Relaxed crystal structures

Ta3SnC2 (P63/mmc), relaxed in r2SCAN:
{"group": "P6_3/mmc", "cell": {"a": 3.163, "c": 19.418}, "sites": [["Ta", "2a", 0, 0, 0], ["Ta", "4f", "1/3", "2/3", 0.1285], ["Sn", "2b", 0, 0, 0.25], ["C", "4f", "1/3", "2/3", 0.567]]}

Ta3Nb4B4C4 (Immm), relaxed in r2SCAN:
{"group": "Immm", "cell": {"a": 3.22, "b": 3.146, "c": 32.158}, "sites": [["Ta", "2a", 0, 0, 0], ["Ta", "4j", 0.5, 0, 0.4186], ["Nb", "4j", 0.5, 0, 0.1465], ["Nb", "4j", 0.5, 0, 0.2861], ["B", "4i", 0, 0, 0.4717], ["B", "4j", 0.5, 0, 0.058], ["C", "4j", 0.5, 0, 0.3529], ["C", "4j", 0.5, 0, 0.215]]}

TaVBC (Cmcm), relaxed in PBEsol:
{"group": "Cmcm", "cell": {"a": 3.119, "b": 16.76, "c": 3.071}, "sites": [["V", "4c", 0, 0.0667, 0.25], ["Ta", "4c", 0, 0.3149, 0.25], ["B", "4c", 0, 0.4695, 0.25], ["C", "4c", 0, 0.1852, 0.25]]}

Ta5Nb4Mo3B4C8 (Amm2), relaxed in r2SCAN:
{"group": "Amm2", "cell": {"a": 6.289, "b": 3.169, "c": 26.512}, "sites": [["Ta", "2a", 0, 0, 0.048], ["Mo", "2b", 0.5, 0, 0.0482], ["Mo", "4c", 0.2535, 0, 0.955], ["C", "2a", 0, 0, 0.1278], ["C", "2b", 0.5, 0, 0.1265], ["C", "4c", 0.2501, 0, 0.8765], ["Nb", "2a", 0, 0, 0.209], ["Nb", "2b", 0.5, 0, 0.2082], ["Nb", "4c", 0.2492, 0, 0.7951], ["C", "2a", 0, 0, 0.2952], ["C", "2b", 0.5, 0, 0.2948], ["C", "4c", 0.2502, 0, 0.7095], ["Ta", "2a", 0, 0, 0.3782], ["Ta", "2b", 0.5, 0, 0.3779], ["Ta", "4c", 0.2504, 0, 0.6269], ["B", "2a", 0, 0, 0.4811], ["B", "2b", 0.5, 0, 0.4826], ["B", "4c", 0.2512, 0, 0.5201]]}

Ta4V3B4C4 (Immm), relaxed in PBEsol:
{"group": "Immm", "cell": {"a": 3.115, "b": 3.073, "c": 30.707}, "sites": [["V", "2a", 0, 0, 0], ["V", "4j", 0.5, 0, 0.422], ["Ta", "4j", 0.5, 0, 0.1412], ["Ta", "4j", 0.5, 0, 0.2877], ["B", "4i", 0, 0, 0.472], ["B", "4j", 0.5, 0, 0.0583], ["C", "4j", 0.5, 0, 0.3579], ["C", "4j", 0.5, 0, 0.2139]]}

TaWBC (Cmcm), relaxed in PBEsol:
{"group": "Cmcm", "cell": {"a": 3.125, "b": 17.5, "c": 3.107}, "sites": [["W", "4c", 0, 0.0695, 0.25], ["Ta", "4c", 0, 0.3165, 0.25], ["B", "4c", 0, 0.4695, 0.25], ["C", "4c", 0, 0.191, 0.25]]}

TaNbBC (Cmcm), relaxed in PBEsol:
{"group": "Cmcm", "cell": {"a": 3.187, "b": 18.097, "c": 3.117}, "sites": [["Nb", "4c", 0, 0.0719, 0.25], ["Ta", "4c", 0, 0.3082, 0.25], ["B", "4c", 0, 0.4745, 0.25], ["C", "4c", 0, 0.1901, 0.25]]}

Ta6Nb5V3B8C8 (Cm), relaxed in r2SCAN:
{"group": "Cm", "cell": {"a": 31.549, "b": 3.18, "c": 6.24, "beta": 95.68}, "sites": [["Ta", "2a", 0, 0, 0], ["Ta", "2a", 0, 0, 0.4967], ["Ta", "2a", 0.6463, 0, 0.074], ["Ta", "2a", 0.6463, 0, 0.569], ["Ta", "2a", 0.3591, 0, 0.9278], ["Ta", "2a", 0.3591, 0, 0.4279], ["Nb", "2a", 0.0816, 0, 0.7891], ["Nb", "2a", 0.215, 0, 0.3558], ["Nb", "2a", 0.2163, 0, 0.8566], ["Nb", "2a", 0.7895, 0, 0.144], ["Nb", "2a", 0.7895, 0, 0.6421], ["V", "2a", 0.081, 0, 0.2889], ["V", "2a", 0.9213, 0, 0.209], ["V", "2a", 0.9214, 0, 0.7091], ["B", "2a", 0.5297, 0, 0.2632], ["B", "2a", 0.5281, 0, 0.7624], ["B", "2a", 0.4708, 0, 0.2337], ["B", "2a", 0.4707, 0, 0.7337], ["B", "2a", 0.5599, 0, 0.0355], ["B", "2a", 0.5599, 0, 0.521], ["B", "2a", 0.4401, 0, 0.9687], ["B", "2a", 0.4401, 0, 0.468], ["C", "2a", 0.1447, 0, 0.3207], ["C", "2a", 0.1485, 0, 0.8226], ["C", "2a", 0.8585, 0, 0.1776], ["C", "2a", 0.8586, 0, 0.6776], ["C", "2a", 0.7165, 0, 0.1071], ["C", "2a", 0.7165, 0, 0.6062], ["C", "2a", 0.2887, 0, 0.8927], ["C", "2a", 0.2883, 0, 0.3925]]}
